Relaxed structures: C2/m TaAs2(20-1) on P-6m2 InSe(0001)

4 cells of TaAs2(20-1) on 7 of InSe(0001), with [010] along [1-100]; the film is strained by +3.6% and +2.4% in the plane and −1.1% along its normal. The learned potential PET-MAD placed the film on the substrate, for up to three pairs of terminations. DFT then relaxed up to 6 Å on each side of the interface, with the rest of the substrate held and the rest of the film rigid, and the same atoms of each slab alone.

The interface (48 As, 56 In, 56 Se and 24 Ta atoms), relaxed in r2SCAN+rVV10:
184
Lattice="0 6.9732 0 -14.0909 -3.4866 0 0 0 60.48" pbc="T T F"
Se -14.086 -3.48 7.517
Se -12.073 0.007 7.517
Se -8.047 0.007 7.517
Se -4.021 0.007 7.517
Se -10.06 3.493 7.517
Se -6.034 3.493 7.517
Se -2.008 3.493 7.517
In -14.086 -1.156 8.789
In -10.06 -1.156 8.789
In -6.034 -1.156 8.789
In -12.073 2.331 8.789
In -8.047 2.331 8.789
In -4.021 2.331 8.789
In -2.008 5.817 8.789
In -10.065 -1.162 11.578
In -6.039 -1.162 11.578
In -12.078 2.324 11.578
In -8.052 2.324 11.578
In -4.026 2.324 11.578
In 0 2.324 11.578
In -2.013 5.811 11.578
Se -12.078 0 12.846
Se -8.052 0 12.846
Se -4.026 0 12.846
Se 0 0 12.846
Se -10.065 3.487 12.846
Se -6.039 3.487 12.846
Se -2.013 3.487 12.846
Se -12.078 -2.324 15.968
Se -10.065 1.162 15.968
Se -6.039 1.162 15.968
Se -2.013 1.162 15.968
Se -8.052 4.649 15.968
Se -4.026 4.649 15.968
Se 0 4.649 15.968
In -12.078 0 17.236
In -8.052 0 17.236
In -4.026 0 17.236
In 0 0 17.236
In -10.065 3.487 17.236
In -6.039 3.487 17.236
In -2.013 3.487 17.236
In -12.078 0 20.023
In -8.052 0 20.023
In -4.026 0 20.023
In 0 0 20.023
In -10.065 3.487 20.023
In -6.039 3.487 20.023
In -2.013 3.487 20.023
Se -12.078 -2.324 21.291
Se -10.065 1.162 21.291
Se -6.039 1.162 21.291
Se -2.013 1.162 21.291
Se -8.052 4.649 21.291
Se -4.026 4.649 21.291
Se 0 4.649 21.291
Se -12.078 0 24.413
Se -8.052 0 24.413
Se -4.026 0 24.413
Se 0 0 24.413
Se -10.065 3.487 24.413
Se -6.039 3.487 24.413
Se -2.013 3.487 24.413
In -10.065 -1.162 25.681
In -6.039 -1.162 25.681
In -12.078 2.324 25.681
In -8.052 2.324 25.681
In -4.026 2.324 25.681
In 0 2.324 25.681
In -2.013 5.811 25.681
In -10.065 -1.162 28.469
In -6.039 -1.162 28.469
In -12.078 2.324 28.469
In -8.052 2.324 28.469
In -4.026 2.324 28.469
In 0 2.324 28.469
In -2.013 5.811 28.469
Se -12.078 0 29.737
Se -8.052 0 29.737
Se -4.026 0 29.737
Se 0 0 29.737
Se -10.065 3.487 29.737
Se -6.039 3.487 29.737
Se -2.013 3.487 29.737
Se -12.078 -2.324 32.858
Se -10.065 1.162 32.858
Se -6.039 1.162 32.858
Se -2.013 1.162 32.858
Se -8.052 4.649 32.858
Se -4.026 4.649 32.858
Se 0 4.649 32.858
In -12.084 -0.001 34.117
In -8.051 0.003 34.108
In -4.028 -0.003 34.12
In -14.085 3.481 34.119
In -10.064 3.492 34.112
In -6.037 3.485 34.11
In -2.014 3.489 34.124
In -12.116 -0.02 36.9
In -8.048 0.023 36.882
In -4.026 -0.043 36.907
In -14.062 3.454 36.904
In -10.068 3.524 36.887
In -6.009 3.495 36.884
In -2.024 3.478 36.911
Se -1.998 1.13 38.13
Se -10.093 1.181 38.115
Se -8.024 4.671 38.126
Se -12.069 -2.328 38.194
Se -6.032 1.168 38.163
Se -4.029 4.626 38.207
Se -0.017 4.625 38.209
As -2.549 5.983 41.146
As -9.546 0.714 41.219
As -2.563 2.515 41.157
As -9.624 4.193 41.163
As -12.831 -0.99 41.407
As -12.831 2.522 41.37
As -5.801 4.2 41.353
As -5.782 0.717 41.501
Ta -7.737 -1.041 42.079
Ta -0.683 0.736 42.07
Ta -7.735 2.504 42.087
Ta -0.689 4.227 42.053
Ta -10.558 -1.028 43.049
Ta -3.498 0.744 43.032
Ta -3.502 4.235 43.039
Ta -10.56 2.482 43.053
As -12.588 -2.772 43.567
As -5.533 -1.032 43.567
As -12.583 0.73 43.552
As -5.53 2.52 43.573
As -8.612 0.727 43.91
As -1.563 2.488 43.907
As -8.619 4.216 43.923
As -1.561 5.974 43.906
As -10.29 -1.008 45.769
As -3.242 0.739 45.763
As -10.288 2.478 45.769
As -3.235 4.225 45.763
As -13.345 -2.749 46.001
As -6.3 -1.006 46.001
As -13.345 0.738 46.001
As -6.3 2.481 46.001
Ta -8.296 0.735 46.59
Ta -1.251 2.478 46.59
Ta -8.296 4.222 46.59
Ta -1.251 5.965 46.59
Ta -11.195 -2.747 47.657
Ta -4.15 -1.003 47.657
Ta -11.195 0.74 47.657
Ta -4.15 2.483 47.657
As -13.189 -1.019 48.246
As -6.144 0.724 48.246
As -13.189 2.468 48.246
As -6.144 4.211 48.246
As -9.179 -1 48.474
As -2.133 0.743 48.474
As -9.179 2.486 48.474
As -2.133 4.23 48.474
As -10.906 0.74 50.32
As -3.86 2.483 50.32
As -10.906 4.226 50.32
As -3.86 5.97 50.32
As -13.961 -1.006 50.631
As -6.915 0.737 50.631
As -13.961 2.48 50.631
As -6.915 4.224 50.631
Ta -8.918 -1.004 51.2
Ta -1.872 0.739 51.2
Ta -8.918 2.483 51.2
Ta -1.872 4.226 51.2
Ta -11.782 -1.004 52.173
Ta -4.736 0.739 52.173
Ta -11.782 2.482 52.173
Ta -4.736 4.226 52.173
As -13.706 -2.749 52.79
As -6.661 -1.006 52.79
As -13.706 0.738 52.79
As -6.661 2.481 52.79
As -9.918 0.738 53.061
As -2.873 2.482 53.061
As -9.918 4.225 53.061
As -2.873 5.968 53.061

The strained slab of C2/m TaAs2(20-1) alone (48 As and 24 Ta atoms), relaxed in r2SCAN+rVV10:
72
Lattice="0 6.9732 0 -14.0909 -3.4866 0 0 0 25.6" pbc="T T F"
As -9.586 0.734 6.822
As -2.541 2.477 6.822
As -9.587 4.221 6.822
As -2.541 5.964 6.822
As -12.835 -1.005 7.095
As -5.789 0.739 7.096
As -12.835 2.482 7.095
As -5.79 4.225 7.094
Ta -7.743 -1.009 7.754
Ta -0.698 0.734 7.754
Ta -7.743 2.478 7.754
Ta -0.698 4.221 7.754
Ta -10.545 -1.008 8.716
Ta -3.499 0.735 8.716
Ta -10.545 2.479 8.716
Ta -3.499 4.222 8.716
As -12.577 -2.754 9.229
As -5.532 -1.011 9.229
As -12.577 0.732 9.229
As -5.532 2.476 9.229
As -8.615 0.735 9.591
As -1.57 2.478 9.591
As -8.615 4.222 9.591
As -1.57 5.965 9.591
As -10.294 -1.006 11.442
As -3.249 0.737 11.442
As -10.294 2.48 11.442
As -3.249 4.224 11.442
As -13.354 -2.749 11.678
As -6.308 -1.005 11.678
As -13.354 0.738 11.678
As -6.308 2.481 11.678
Ta -8.305 0.735 12.267
Ta -1.259 2.479 12.267
Ta -8.305 4.222 12.267
Ta -1.259 5.965 12.267
Ta -11.204 -2.746 13.334
Ta -4.158 -1.003 13.334
Ta -11.204 0.74 13.334
Ta -4.158 2.483 13.334
As -13.198 -1.019 13.923
As -6.153 0.725 13.923
As -13.198 2.468 13.923
As -6.153 4.211 13.923
As -9.187 -1 14.151
As -2.142 0.743 14.151
As -9.187 2.487 14.151
As -2.142 4.23 14.151
As -10.914 0.74 15.997
As -3.869 2.483 15.997
As -10.914 4.227 15.997
As -3.869 5.97 15.997
As -13.969 -1.006 16.308
As -6.924 0.737 16.308
As -13.969 2.481 16.308
As -6.924 4.224 16.308
Ta -8.926 -1.004 16.877
Ta -1.881 0.74 16.877
Ta -8.926 2.483 16.877
Ta -1.881 4.226 16.877
Ta -11.791 -1.004 17.85
Ta -4.745 0.739 17.85
Ta -11.791 2.483 17.85
Ta -4.745 4.226 17.85
As -13.715 -2.749 18.467
As -6.669 -1.005 18.467
As -13.715 0.738 18.467
As -6.669 2.481 18.467
As -9.927 0.739 18.738
As -2.881 2.482 18.738
As -9.927 4.225 18.738
As -2.881 5.968 18.738
